Relaxed structures: amorphous SiO2/HfO2 with an oxide layer of 75% Cs and 25% Mo

Each slab has the added oxide between SiO2 below and HfO2 above. Learned potentials melted, quenched and relaxed it. DFT then relaxed only its middle, for up to 12 steps.

A slab (Cs6Hf24Mo2O105Si24), relaxed in r2SCAN:
161
Lattice="10.5 0 0 0 10.5 0 0 0 31" pbc="T T F"
O 1.71 0.561 5.403
O 2.025 3.406 5.531
O 8.828 3.955 5.842
O 2.77 6.049 5.793
O 9.518 6.581 5.783
O 4.935 7.755 5.906
O 2.35 8.626 5.911
O 10.242 9.147 5.877
Si 1.447 2 6.124
O 10.325 1.927 6.247
Si 1.227 9.735 6.246
O 7.623 1.511 6.352
Si 3.375 7.465 6.361
Si 2.111 4.739 6.507
O 7.717 8.217 6.457
Si 8.882 2.516 6.619
Si 9.522 5.212 6.625
Si 9.323 7.994 6.565
Si 6.15 8.318 6.877
O 0.576 4.932 7.005
O 5.924 9.937 6.97
Si 6.875 0.625 7.518
O 2.175 1.933 7.581
O 3.033 4.495 7.802
O 1.116 10.161 7.836
O 8.635 5.38 7.993
O 3.365 7.484 7.987
O 9.944 7.774 8.071
O 8.842 2.826 8.217
O 5.944 7.46 8.257
O 8.086 10.448 8.363
O 5.98 1.523 8.51
Si 1.67 0.915 8.734
Si 8.258 4.146 8.968
Si 4.543 7.228 9.076
O 6.67 3.954 9.192
Si 3.4 4.37 9.358
O 2.909 0.35 9.579
Si 5.858 2.659 9.678
O 4.319 3.086 9.716
O 4.25 5.728 9.701
Si 10.108 7.924 9.69
O 0.72 1.727 9.763
Si 8.288 10.244 9.961
O 9.604 9.379 10.137
O 2.073 3.999 10.24
O 9.134 4.309 10.305
O 1.102 7.792 10.309
O 4.359 8.24 10.299
O 9.163 6.856 10.534
O 6.966 9.508 10.601
O 8.537 1.1 10.805
Si 1.339 2.702 10.917
Si 3.252 0.505 11.142
O 4.859 0.493 11.227
O 6.446 2.479 11.19
Si 9.64 5.496 11.297
O 2.494 1.821 11.71
O 0.711 5.709 11.67
Si 3.798 8.374 11.818
Si 5.988 9.984 11.813
Si 1.222 7.267 11.904
Si 7.603 1.682 12.001
O 0.258 3.082 12.022
O 2.824 9.673 11.956
O 2.877 7.123 12.236
O 5.226 8.748 12.578
O 9.021 5.016 12.728
O 6.934 0.39 12.779
O 0.407 8.001 13.013
O 8.421 2.516 13.084
Si 9.695 3.554 13.209
Cs 2.811 4.218 13.787
O 4.423 1.744 14.421
Cs 8.477 7.795 14.351
O 10.419 3.556 14.587
Cs 0.557 0.567 15.203
O 3.638 9.739 15.527
Mo 4.493 0.714 15.825
O 6.165 0.384 16.446
Cs 8.58 3.902 16.916
O 3.631 1.573 17.148
O 8.896 0.674 17.63
O 8.939 7.065 17.582
O 6.391 6.045 17.917
O 1.302 0.24 17.98
Cs 3.391 4.62 17.999
Cs 1.551 7.801 18.186
O 6.839 8.823 18.197
Hf 7.063 0.485 18.337
O 6.684 2.437 18.544
Mo 7.491 7.216 18.524
O 0.201 2.76 18.64
Hf 2.905 0.829 19.052
Hf 10.238 0.808 19.135
O 5.545 0.438 19.833
O 3.682 2.499 19.796
O 0.005 9.294 19.991
O 3.299 9.641 19.958
O 8.296 0.125 20.131
Hf 5.586 2.777 20.137
O 8.881 4.777 20.056
O 1.391 5.195 20.171
Hf 0.011 3.736 20.306
O 5.257 4.735 20.264
O 7.844 7.284 20.386
O 1.486 1.013 20.484
O 9.658 2.066 21.06
O 5.154 7.714 21.147
Hf 9.02 8.894 21.206
Hf 4.992 9.639 21.304
O 2.03 7.861 21.362
Hf 1.624 9.796 21.546
O 6.666 2.364 21.755
Hf 8.606 5.736 21.781
Hf 5.019 5.885 21.836
Hf 1.441 6.141 21.92
O 9.946 7.246 21.905
Hf 8.151 1.21 21.993
O 7.011 9.887 22.242
O 10.297 4.699 22.346
O 3.226 5.194 22.376
O 6.807 5.16 22.424
O 10.164 10.036 22.409
O 3.41 10.058 22.443
O 8.522 0.858 24.046
O 1.536 6.103 24.047
O 8.527 6.104 24.042
O 1.528 0.855 24.052
O 5.028 0.862 24.057
O 5.043 6.11 24.051
O 1.533 3.576 24.248
O 8.532 3.576 24.243
O 1.535 8.828 24.239
O 5.033 8.832 24.246
O 8.529 8.831 24.236
O 5.032 3.582 24.254
Hf 3.283 4.694 24.536
Hf 6.785 4.697 24.533
Hf 10.282 4.689 24.529
Hf 3.283 9.946 24.537
Hf 10.281 9.943 24.525
Hf 6.781 9.95 24.531
Hf 1.529 2.105 25.639
Hf 5.03 2.112 25.644
Hf 8.528 2.106 25.635
Hf 1.534 7.357 25.63
Hf 5.038 7.359 25.636
Hf 8.533 7.358 25.626
O 3.276 0.812 26.013
O 6.781 0.816 26.009
O 10.273 0.809 26
O 3.288 6.062 26.006
O 6.792 6.066 26.008
O 10.282 6.061 25.995
O 3.277 3.255 26.068
O 6.782 3.26 26.064
O 10.28 3.252 26.063
O 3.283 8.503 26.06
O 6.786 8.509 26.058
O 10.284 8.503 26.05

A slab (Cs6Hf24Mo2O105Si24), relaxed in r2SCAN:
161
Lattice="10.5 0 0 0 10.5 0 0 0 31" pbc="T T F"
O 1.194 2.421 5.408
O 9.444 0.815 5.768
O 3.773 2.955 5.833
O 1.853 4.984 5.791
O 1.628 7.661 5.886
O 5.391 8.342 6.042
Si 2.246 3.444 6.126
O 3.962 6.274 6.112
O 7.312 9.922 6.067
O 5.031 0.62 6.182
Si 0.433 1.247 6.23
O 1.341 10.381 6.187
O 9.752 8.802 6.356
Si 2.404 6.354 6.481
O 6.418 5.698 6.613
Si 0.856 8.887 6.624
Si 8.786 10.09 6.62
Si 4.861 2.137 6.74
Si 5.823 9.786 6.656
O 6.269 3.005 6.752
Si 5.295 6.881 6.756
Si 6.443 4.4 7.605
O 0.125 1.775 7.733
O 2.088 3.343 7.725
O 2.34 6.485 8.11
O 1.108 8.76 8.222
O 8.699 10.322 8.235
O 4.353 1.982 8.292
O 5.719 9.681 8.284
O 5.27 7.155 8.358
O 5.158 4.375 8.601
O 7.704 4.504 8.636
Si 0.986 2.712 8.713
Si 1.553 7.498 9.123
Si 5.941 8.342 9.213
O 6.741 1.401 9.44
O 0.121 3.906 9.361
Si 7.772 0.09 9.538
O 0.25 6.634 9.583
Si 3.497 1.532 9.693
O 1.931 1.967 9.786
Si 5.81 2.794 9.806
O 7.314 9.025 9.878
Si 7.58 4.885 10.239
O 3.393 10.49 10.187
Si 0.102 5.208 10.358
O 2.379 8.055 10.364
O 6.598 6.133 10.555
O 5.062 8.139 10.572
O 8.834 0.483 10.735
O 4.494 2.359 10.657
O 6.816 3.576 10.808
O 0.811 10.042 10.801
O 9.044 5.162 10.895
Si 2.367 9.527 11.025
O 1.275 5.173 11.449
Si 5.292 6.738 11.376
Si 10.245 0.52 11.465
O 3.945 5.859 11.471
Si 2.624 5.46 12.427
O 2.637 9.433 12.601
O 0.035 1.367 12.691
O 5.887 7.102 12.825
O 2.204 6.889 13.196
O 2.861 4.282 13.409
O 5.612 3.265 13.462
Si 2.576 8.328 13.857
Cs 9.427 6.449 14.167
Si 5.454 7.442 14.354
O 4.114 8.355 14.412
Cs 3.144 1.435 14.657
Cs 8.713 1.586 14.912
Mo 5.758 4.219 14.874
O 5.067 6.014 15.019
O 6.729 8.147 15.004
O 1.544 8.761 14.992
O 7.477 4.384 15.169
O 9.126 8.831 15.776
Cs 2.014 4.91 16.064
O 5.032 3.356 16.194
Si 7.585 8.845 16.257
O 7.049 10.366 16.512
O 0.599 2.567 16.736
Hf 0.467 8.937 16.799
O 0.222 6.97 17.018
O 1.877 0.128 17.271
O 9.889 0.147 17.546
O 7.142 8.13 17.639
Mo 0.613 1.387 18.017
Cs 4.334 6.788 18.023
O 4.494 10.012 18.048
Cs 7.762 3.628 18.066
Hf 6.368 10.121 18.435
O 1.444 8.546 18.61
O 1.627 5.173 18.878
Hf 0.286 6.816 19.05
Hf 2.878 9.954 19.175
O 10.124 2.156 19.326
O 9.336 8.149 19.298
O 6.631 1.32 19.415
O 1.969 1.332 19.52
O 9.18 5.559 19.523
O 6.328 5.619 19.729
Hf 7.708 7.204 19.896
O 6.393 8.812 19.989
O 3.55 8.427 20.235
Hf 2.107 4.776 20.701
O 3.88 0.249 20.92
O 3.563 5.981 20.865
O 3.612 3.379 21.015
O 0.661 6.15 21.231
O 8.654 0.518 21.294
Hf 7.054 1.668 21.318
Hf 10.146 1.676 21.364
O 8.718 3.201 21.443
Hf 5.259 5.185 21.351
Hf 9.382 5.148 21.531
Hf 4.983 8.893 21.462
Hf 2.85 1.676 21.667
O 8.294 6.702 21.703
O 1.164 0.428 21.926
O 1.029 3.329 21.876
O 6.112 0.051 22.036
O 6.158 3.44 21.966
O 5.782 7.058 21.978
O 4.782 1.746 23.585
O 10.032 1.747 23.584
O 4.781 5.249 23.584
O 10.031 5.249 23.582
O 4.781 8.747 23.582
O 10.031 8.749 23.582
O 2.06 1.74 23.78
O 7.309 1.742 23.78
O 2.059 5.239 23.779
O 7.31 5.239 23.782
O 2.059 8.74 23.779
O 7.309 8.74 23.779
Hf 0.947 3.49 24.067
Hf 6.197 3.492 24.069
Hf 0.947 6.99 24.066
Hf 6.197 6.99 24.068
Hf 0.946 10.49 24.068
Hf 6.196 10.49 24.067
Hf 3.532 1.739 25.169
Hf 8.783 1.741 25.169
Hf 3.532 5.24 25.169
Hf 8.783 5.24 25.168
Hf 3.533 8.739 25.167
Hf 8.783 8.74 25.168
O 4.827 3.494 25.54
O 10.078 3.496 25.538
O 4.828 6.995 25.541
O 10.078 6.995 25.538
O 4.828 10.492 25.54
O 10.078 10.495 25.541
O 2.386 3.489 25.594
O 7.637 3.49 25.596
O 2.387 6.989 25.592
O 7.638 6.99 25.593
O 2.387 10.489 25.594
O 7.637 10.49 25.592

A slab (Cs6Hf24Mo2O105Si24), relaxed in r2SCAN:
161
Lattice="10.5 0 0 0 10.5 0 0 0 30" pbc="T T F"
O 4.05 3.231 5.009
O 6.595 4.036 5.082
O 1.349 4.02 5.261
O 7.47 6.649 5.272
O 6.12 1.372 5.419
O 5.039 7.69 5.427
O 3.249 5.728 5.492
Si 5.555 2.891 5.594
O 6.96 9.418 5.629
Si 2.902 4.169 5.742
O 9.084 4.483 5.68
Si 7.578 5.099 5.846
Si 6.583 7.89 5.908
O 8.576 0.774 6.1
Si 0.034 3.964 6.246
Si 3.808 7.034 6.256
Si 7.029 0.372 6.355
O 2.605 8.134 6.366
O 0.008 2.388 6.634
O 0.534 10.145 6.598
Si 9.966 0.881 6.91
O 5.448 2.96 7.2
O 2.979 3.756 7.333
Si 1.488 8.949 7.252
O 0.316 5.029 7.437
O 6.995 5.216 7.381
O 6.71 7.757 7.533
O 4.504 6.445 7.63
O 0.514 7.755 7.807
O 6.599 0.377 7.979
Si 6.077 6.374 8.1
Si 4.164 3.02 8.157
O 2.411 9.719 8.337
O 9.461 0.794 8.44
Si 0.559 6.25 8.448
O 3.743 1.508 8.565
O 1.308 1.518 9.111
Si 2.575 0.529 9.279
O 1.952 6.152 9.306
O 10.146 3.287 9.528
O 4.586 3.789 9.473
Si 6.941 0.547 9.568
Si 10.284 1.65 9.584
O 9.868 5.94 9.569
O 5.947 6.092 9.69
O 8.193 10.166 10.011
O 7.163 2.147 10.094
Si 5.086 4.942 10.448
Si 10.031 4.58 10.463
O 5.783 10.383 10.534
O 2.575 0.055 10.802
Si 2.207 5.981 10.905
O 9.833 1.141 11.022
O 3.691 5.329 11.19
Si 7.384 3.183 11.352
O 8.709 4.197 11.377
O 0.911 4.987 11.371
Si 9.009 10.116 11.442
O 6.112 4.222 11.477
O 10.394 9.216 11.484
O 2.367 7.391 11.698
Si 6.175 9.4 11.828
O 5.078 8.218 11.928
O 7.696 8.845 11.87
Cs 3.955 1.929 12.296
Mo 1.367 9.823 12.605
Si 3.669 7.867 12.735
O 7.267 2.385 12.758
O 8.758 0.248 12.993
O 1.287 0.937 13.149
O 3.139 9.39 13.088
O 6.124 10.491 13.111
Cs 9.203 6.942 13.356
Si 7.409 0.93 13.512
O 3.809 6.879 13.913
O 0.712 8.982 13.965
Cs 0.43 3.428 14.341
Cs 5.122 4.664 14.659
O 7.434 1.177 15.101
O 8.335 3.679 15.62
Si 8.08 2.174 16.243
Cs 2.593 10.001 16.444
O 1.412 2.53 16.84
O 0.922 5.24 16.808
O 6.338 6.039 16.843
O 9.361 1.474 16.915
Cs 8.393 9.072 17.004
O 4.409 2.294 17.117
Hf 7.699 4.742 17.292
O 3.765 5.254 17.266
O 7.014 2.593 17.378
O 9.122 6.288 17.372
Hf 2.953 3.507 17.605
Mo 0.094 5.63 18.263
Hf 0.097 2.176 18.43
O 9.279 4.018 18.518
Hf 5.022 6.191 18.496
O 3.937 7.957 18.662
Hf 5.527 2.127 18.82
O 1.263 0.668 18.928
O 1.065 6.986 18.885
O 6.654 0.326 18.956
O 1.276 4.015 19.042
O 6.494 4.446 18.968
O 6.511 7.65 19.118
O 4.157 0.605 19.383
O 3.885 3.26 19.443
Hf 5.227 9.315 19.609
O 9.27 1.863 20.003
O 8.902 9.227 20.046
O 9.096 5.934 20.104
O 3.823 5.836 20.195
Hf 2.421 0.384 20.528
Hf 8.009 0.448 20.52
Hf 7.875 4.226 20.502
Hf 2.543 7.522 20.487
Hf 7.949 7.532 20.565
Hf 2.558 4.185 20.674
O 6.693 2.372 20.818
O 3.813 9.128 20.945
O 1.352 9.206 21.01
O 1.745 2.276 21.094
O 1.456 5.825 21.137
O 6.771 5.759 21.135
O 6.584 9.301 21.125
O 2.624 0.531 22.7
O 7.872 0.531 22.693
O 2.621 4.027 22.701
O 7.871 4.028 22.696
O 2.619 7.525 22.694
O 7.868 7.526 22.689
O 0.094 0.53 22.894
O 5.341 0.526 22.891
O 0.091 4.028 22.895
O 5.34 4.025 22.893
O 0.087 7.528 22.884
O 5.339 7.527 22.883
Hf 1.208 2.28 23.185
Hf 6.456 2.277 23.178
Hf 1.205 5.779 23.178
Hf 6.455 5.777 23.172
Hf 1.205 9.277 23.176
Hf 6.455 9.276 23.17
Hf 3.869 0.524 24.285
Hf 9.118 0.526 24.281
Hf 3.869 4.026 24.286
Hf 9.116 4.028 24.284
Hf 3.868 7.525 24.279
Hf 9.116 7.527 24.276
O 7.82 9.278 24.646
O 2.571 2.28 24.664
O 5.013 2.274 24.704
O 7.819 2.28 24.655
O 10.262 2.278 24.708
O 2.569 5.78 24.656
O 5.013 5.778 24.7
O 7.818 5.782 24.651
O 10.26 5.78 24.702
O 2.571 9.275 24.651
O 5.014 9.273 24.701
O 10.262 9.274 24.701

A slab (Cs6Hf24Mo2O105Si24), relaxed in r2SCAN:
161
Lattice="10.5 0 0 0 10.5 0 0 0 30" pbc="T T F"
O 5.556 5.339 5.013
O 2.915 6.08 5.04
O 4.749 7.971 5.133
O 3.831 10.454 5.052
O 6.627 9.704 5.156
O 1.243 9.675 5.287
Si 4.431 6.442 5.518
O 7.293 3.114 5.565
O 9.223 9.119 5.555
Si 5.069 9.499 5.592
O 1.045 4.351 5.673
O 0.517 7.113 5.672
Si 2.395 0.167 5.85
O 1.891 1.73 5.905
Si 1.555 5.878 5.929
O 9.864 2.401 5.976
Si 6.113 4.17 6.011
Si 0.204 8.68 6.063
Si 7.862 9.688 6.233
Si 0.844 2.901 6.41
Si 8.362 2.306 6.542
O 4.822 3.277 6.483
O 8.015 0.734 6.721
O 4.457 6.346 7.132
O 5.171 9.845 7.191
O 6.718 4.893 7.35
O 2.683 10.059 7.337
O 7.599 8.615 7.448
O 1.917 5.953 7.51
O 0.293 8.938 7.67
O 8.348 3.036 8.013
O 0.941 3.118 8.023
Si 4.509 2.993 8.063
Si 3.371 5.82 8.195
Si 4.021 10.445 8.172
O 3.85 1.557 8.262
Si 7.117 3.914 8.594
O 3.652 4.265 8.612
O 5.884 2.917 8.93
Si 7.369 8.926 9.028
Si 10.386 8.748 9.215
O 8.913 9.316 9.532
O 6.401 10.038 9.49
O 3.602 6.661 9.564
O 7.024 7.415 9.565
Si 0.76 3.164 9.687
O 3.86 9.876 9.675
O 10.338 7.222 9.829
O 7.32 4.766 9.927
O 0.976 9.569 10.069
O 1.335 1.681 10.227
O 9.861 3.497 10.287
O 1.811 4.252 10.373
Cs 8.087 1.425 10.453
Si 7.064 6.218 10.581
Si 1.23 0.317 11.055
Si 4.06 6.675 11.112
Si 4.019 9.75 11.268
O 5.615 6.15 11.363
Si 9.905 6.933 11.366
O 8.354 6.386 11.583
O 3.945 8.18 11.696
O 2.655 0.007 11.844
Cs 4.395 2.864 11.86
Si 1.689 4.825 11.894
O 3.083 5.763 12.023
O 10.487 0.353 12.137
O 0.433 5.904 12.054
O 5.287 10.36 12.079
O 9.964 8.272 12.27
O 7.958 9.912 12.676
Si 9.587 9.718 12.975
Si 6.564 0.22 13.085
Cs 9.062 3.603 13.133
O 1.631 3.776 13.061
O 6.751 1.765 13.204
Cs 7.556 7.286 14.42
Cs 1.87 7.72 14.362
O 9.986 9.682 14.488
O 6.145 9.955 14.517
Cs 1.191 1.583 15.091
O 3.392 10.132 15.555
Mo 4.991 9.547 15.906
O 4.932 7.819 15.95
O 8.434 5.301 16.325
O 5.611 10.172 17.452
O 9.834 3.229 17.58
O 6.952 3.312 17.697
Mo 8.41 4.331 17.732
O 9.676 5.097 19.143
O 4.495 1.437 19.237
O 7.277 5.277 19.16
O 9.77 1.251 19.346
O 1.714 1.385 19.273
O 1.682 4.895 19.34
O 4.675 4.877 19.286
O 4.494 8.312 19.275
O 1.728 8.363 19.338
O 9.768 8.39 19.307
O 6.975 1.306 19.436
O 6.97 8.364 19.357
Hf 0.443 3.055 19.517
Hf 5.697 3.019 19.55
Hf 5.691 10.116 19.57
Hf 0.48 6.696 19.737
Hf 5.667 6.685 19.695
Hf 0.413 10.102 19.749
Hf 3.098 1.407 20.782
Hf 8.365 1.351 20.832
Hf 3.134 4.845 20.792
Hf 3.128 8.385 20.813
Hf 8.333 8.403 20.827
O 9.47 3.208 20.889
Hf 8.371 4.978 20.884
O 4.22 10.146 21.005
O 4.229 3.126 21.055
O 4.224 6.612 21.112
O 1.69 3.114 21.241
O 6.95 3.26 21.184
O 9.531 6.651 21.161
O 9.498 10.098 21.182
O 1.722 6.644 21.302
O 6.942 6.616 21.311
O 1.711 10.142 21.288
O 6.971 10.096 21.287
O 2.856 1.391 22.957
O 8.106 1.391 22.955
O 2.857 4.891 22.959
O 8.107 4.893 22.957
O 2.86 8.386 22.962
O 8.107 8.389 22.958
O 0.328 1.39 23.149
O 5.579 1.399 23.151
O 0.33 4.894 23.153
O 5.578 4.902 23.153
O 0.331 8.391 23.152
O 5.579 8.397 23.152
Hf 1.444 3.142 23.44
Hf 6.694 3.15 23.439
Hf 1.448 6.643 23.445
Hf 6.697 6.648 23.441
Hf 1.445 10.142 23.44
Hf 6.694 10.147 23.439
Hf 4.109 1.397 24.541
Hf 9.357 1.39 24.54
Hf 4.109 4.898 24.545
Hf 9.359 4.892 24.542
Hf 4.112 8.395 24.546
Hf 9.36 8.391 24.542
O 2.813 3.148 24.915
O 8.063 3.146 24.913
O 2.817 6.642 24.92
O 8.067 6.643 24.915
O 2.813 10.147 24.915
O 8.062 10.145 24.914
O 0.004 3.14 24.963
O 5.255 3.149 24.965
O 0.009 6.643 24.97
O 5.261 6.65 24.972
O 0.004 10.141 24.964
O 5.255 10.149 24.964

A slab (Cs6Hf24Mo2O105Si24), relaxed in r2SCAN:
161
Lattice="10.5 0 0 0 10.5 0 0 0 30" pbc="T T F"
O 7.792 6.409 5.023
O 9.318 0.576 5.136
O 5.131 6.697 5.131
O 4.4 3.028 5.213
O 6.5 4.325 5.176
O 0.735 9.336 5.16
O 9.634 3.344 5.307
O 1.735 3.892 5.398
O 2.828 7.731 5.42
O 7.236 1.981 5.461
O 10.344 5.91 5.514
Si 6.416 5.857 5.597
Si 8.843 1.992 5.797
Si 5.953 2.95 5.778
O 9.013 8.357 5.776
Si 0.259 4.372 5.917
Si 9.833 9.723 5.873
Si 9.035 6.769 5.978
Si 2.049 9.017 6.018
Si 3.193 3.701 6.126
O 2.794 10.474 6.125
Si 3.943 6.858 6.233
O 3.531 5.275 6.607
O 3.059 2.506 7.248
O 6.294 5.914 7.227
O 9.304 1.963 7.366
O 5.747 2.725 7.367
Si 2.815 0.906 7.478
O 0.318 4.396 7.545
O 4.352 7.884 7.47
O 1.593 8.544 7.5
O 9.842 10.011 7.473
O 8.743 6.346 7.551
Si 10.226 0.905 8.2
O 1.346 0.961 8.169
Si 7.461 5.685 8.329
O 3.918 0.04 8.363
O 7.516 4.09 8.646
Si 4.308 8.955 8.705
O 1.443 6.404 8.821
Si 6.227 3.082 8.898
Si 0.589 5.059 8.968
Si 1.664 7.977 8.987
O 5.722 8.971 9.496
O 9.812 1.03 9.729
O 4.933 3.68 9.686
O 7.005 6.355 9.714
O 3.057 8.503 9.655
O 6.774 1.86 9.824
O 1.28 3.876 9.814
O 0.495 8.678 9.837
O 9.775 5.505 9.857
O 8.379 8.788 10.28
O 3.542 5.947 10.388
Si 6.806 8.938 10.716
Si 4.233 4.642 10.837
Si 9.852 8.752 10.951
Si 9.966 1.174 11.323
Si 6.754 6.134 11.307
Si 6.952 1.486 11.433
Si 1.396 3.653 11.414
Si 9.729 5.79 11.454
O 6.713 10.337 11.501
O 0.726 2.159 11.695
O 3.017 3.724 11.715
O 6.489 7.695 11.749
Cs 3.545 0.649 11.757
O 5.602 5.098 11.757
O 10.037 7.368 11.83
O 10.153 10.105 11.842
O 8.552 1.729 11.865
O 8.185 5.57 11.943
O 0.393 4.817 12.098
O 6 2.15 12.475
Cs 2.605 7.285 12.697
O 4.336 9.524 14.023
Cs 7.422 3.943 14.435
O 1.205 2.765 14.607
Cs 7.609 10.249 14.707
Cs 4.127 2.14 15.482
O 3.138 7.308 15.487
Mo 4.268 8.807 15.618
O 10.143 0.86 15.726
O 5.56 7.452 15.709
Mo 0.453 2.35 16.117
O 9.725 3.754 16.392
Cs 9.473 7.127 16.486
O 2.864 9.617 16.541
O 5.794 4.68 16.701
O 2.73 4.781 16.671
Hf 4.282 6.011 16.711
O 5.482 9.855 16.679
O 1.909 2.33 17.224
O 10.196 1.999 18.247
O 1.119 7.448 18.221
O 4.218 7.677 18.208
O 4.357 2.732 18.417
O 7.506 2.696 18.359
Hf 9.322 3.78 18.443
O 7.365 8.137 18.373
Hf 2.36 9.001 18.432
Hf 2.521 3.97 18.5
O 4.208 5.194 18.591
Hf 5.714 9.21 18.608
Hf 6.038 4.117 18.678
O 7.968 5.305 18.662
O 0.511 4.803 18.844
O 1.117 10.258 19.091
O 3.866 10.179 19.228
O 6.191 0.378 19.57
Hf 0.837 6.558 19.949
Hf 7.561 6.887 19.901
Hf 0.37 1.271 19.961
Hf 4.276 1.488 19.951
Hf 7.73 1.526 20.054
Hf 4.152 6.579 20.077
O 2.361 2.405 20.209
O 2.499 5.343 20.244
O 5.968 5.549 20.187
O 9.19 0.274 20.286
O 9.464 7.359 20.348
O 2.458 7.954 20.404
O 5.779 8.087 20.447
O 5.907 2.784 20.493
O 9.316 2.978 20.451
O 0.637 1.601 22.117
O 4.135 1.603 22.117
O 7.636 1.603 22.119
O 0.637 6.853 22.109
O 4.138 6.854 22.109
O 7.639 6.854 22.111
O 0.638 4.128 22.307
O 4.134 4.128 22.304
O 7.636 4.13 22.306
O 0.637 9.38 22.307
O 4.142 9.382 22.306
O 7.641 9.383 22.303
Hf 2.386 3.011 22.599
Hf 5.885 3.014 22.596
Hf 9.386 3.014 22.598
Hf 2.39 8.265 22.59
Hf 5.89 8.265 22.59
Hf 9.388 8.265 22.592
Hf 0.638 0.348 23.701
Hf 4.14 0.349 23.7
Hf 7.639 0.349 23.7
Hf 0.639 5.601 23.694
Hf 4.136 5.601 23.692
Hf 7.637 5.602 23.694
O 2.385 1.642 24.075
O 5.883 1.646 24.073
O 9.389 1.644 24.073
O 2.388 4.452 24.124
O 5.885 4.456 24.118
O 9.386 4.454 24.122
O 2.386 6.894 24.062
O 5.888 6.897 24.064
O 9.39 6.895 24.066
O 2.39 9.7 24.12
O 5.892 9.702 24.122
O 9.386 9.7 24.125

A slab (Cs6Hf24Mo2O105Si24), relaxed in r2SCAN:
161
Lattice="10.5 0 0 0 10.5 0 0 0 31" pbc="T T F"
O 3.676 7.601 5.454
O 3.082 10.198 5.588
O 2.661 4.949 5.744
O 5.307 5.463 5.669
O 2.122 2.226 5.75
O 0.123 4.007 5.946
O 5.762 9.239 5.961
Si 3.829 6.07 6.051
Si 4.127 9.036 6.133
O 0.396 0.261 6.179
O 7.866 4.524 6.203
O 7.292 7.121 6.194
Si 1.979 0.696 6.326
O 8.884 2.026 6.304
Si 1.704 3.715 6.307
O 8.358 9.813 6.258
Si 9.169 3.607 6.628
Si 6.698 5.622 6.55
Si 7.172 8.71 6.627
Si 9.377 0.523 6.756
O 3.804 6.419 7.634
O 4.008 9.13 7.75
O 2.336 0.606 7.921
O 1.901 3.538 7.91
O 6.119 5.39 8.102
O 9.402 3.874 8.213
O 7.287 8.563 8.261
O 9.405 0.626 8.383
O 8.967 6.445 8.497
Si 3.455 10.267 8.745
Si 4.685 5.792 8.825
Si 9.754 5.168 9.118
O 0.86 5.498 9.17
Si 8.414 7.812 9.171
O 4.608 0.813 9.268
Si 2.036 4.363 9.292
O 3.625 4.711 9.44
O 9.699 8.777 9.405
Si 9.607 10.353 9.765
O 2.842 9.452 9.996
O 5.051 6.72 10.096
O 0.448 0.316 10.532
O 9.233 4.942 10.616
O 7.746 7.587 10.601
O 1.631 3.618 10.664
O 8.394 0.109 10.833
Si 4.772 1.151 10.851
O 3.501 2.024 11.241
O 6.117 1.96 11.159
Si 3.274 9.31 11.546
Si 4.811 6.732 11.705
O 4.599 10.252 11.722
Si 2.305 2.85 11.908
O 3.569 7.774 11.958
Si 0.792 0.329 12.114
Si 9.03 4.78 12.239
Si 7.607 7.526 12.193
O 7.763 3.725 12.337
O 4.545 5.271 12.28
O 1.971 9.749 12.425
O 1.264 1.791 12.538
O 6.044 7.355 12.52
Si 8.392 10.478 12.457
Si 6.737 2.527 12.57
O 8.484 6.301 12.752
O 7.974 8.963 12.891
O 9.948 0.039 12.975
O 7.501 1.154 13.14
O 10.291 4.405 13.07
O 2.865 3.652 13.176
O 5.488 3.056 13.473
Si 4.348 4.275 13.602
Cs 1.417 6.619 13.681
O 4.215 4.98 14.987
Cs 0.697 2.628 15.324
O 1.471 8.843 15.939
Cs 8.845 8.445 16.07
O 8.481 2.944 16.183
O 8.575 5.643 16.796
O 2.075 0.788 17.115
Cs 5.215 1.28 17.287
Cs 5.479 6.249 17.264
Mo 8.546 4.046 17.512
Cs 1.505 6.008 17.462
Mo 1.724 9.635 17.491
O 10.26 3.759 18.117
O 3.267 8.848 18.056
O 0.046 9.216 18.14
O 6.855 3.757 18.17
O 1.692 2.422 19.948
O 5.023 2.397 19.925
O 8.603 2.43 19.924
O 8.589 4.905 19.871
O 5.21 7.641 19.899
O 1.593 7.656 19.925
O 8.558 7.661 19.862
O 5.204 10.135 19.931
O 1.742 10.167 19.853
O 1.699 4.899 19.998
O 5.013 4.889 19.982
O 8.531 10.135 19.999
Hf 10.406 3.549 20.246
Hf 3.419 8.812 20.22
Hf 10.307 8.837 20.221
Hf 6.818 3.576 20.273
Hf 6.883 8.828 20.417
Hf 3.357 3.567 20.465
Hf 1.638 0.961 21.432
Hf 8.615 1.023 21.448
Hf 8.617 6.219 21.422
Hf 5.109 0.97 21.467
Hf 5.126 6.249 21.475
Hf 1.599 6.279 21.474
O 6.837 2.093 21.686
O 10.391 2.083 21.674
O 3.388 7.355 21.663
O 10.323 7.356 21.671
O 3.367 2.103 21.84
O 6.891 7.365 21.797
O 6.864 4.843 21.891
O 10.349 4.832 21.879
O 3.391 10.07 21.879
O 10.418 10.079 21.857
O 3.373 4.856 21.993
O 6.842 10.093 21.973
O 1.621 0.735 23.598
O 5.121 0.738 23.593
O 8.612 0.737 23.595
O 1.623 5.987 23.603
O 5.125 5.989 23.605
O 8.614 5.988 23.606
O 1.625 3.458 23.792
O 5.122 3.461 23.797
O 8.62 3.461 23.794
O 1.624 8.708 23.794
O 5.127 8.707 23.797
O 8.623 8.707 23.794
Hf 3.374 4.574 24.085
Hf 6.872 4.578 24.088
Hf 10.374 4.574 24.084
Hf 3.376 9.822 24.078
Hf 6.873 9.823 24.078
Hf 10.373 9.822 24.08
Hf 1.623 1.985 25.181
Hf 5.122 1.983 25.181
Hf 8.62 1.987 25.18
Hf 1.625 7.237 25.186
Hf 5.125 7.237 25.191
Hf 8.623 7.238 25.19
O 3.375 0.688 25.551
O 6.868 0.691 25.552
O 10.366 0.69 25.551
O 3.371 3.13 25.611
O 6.871 3.132 25.611
O 10.374 3.131 25.604
O 3.374 5.94 25.56
O 6.871 5.941 25.568
O 10.375 5.94 25.558
O 3.374 8.382 25.609
O 6.876 8.385 25.613
O 10.374 8.383 25.609
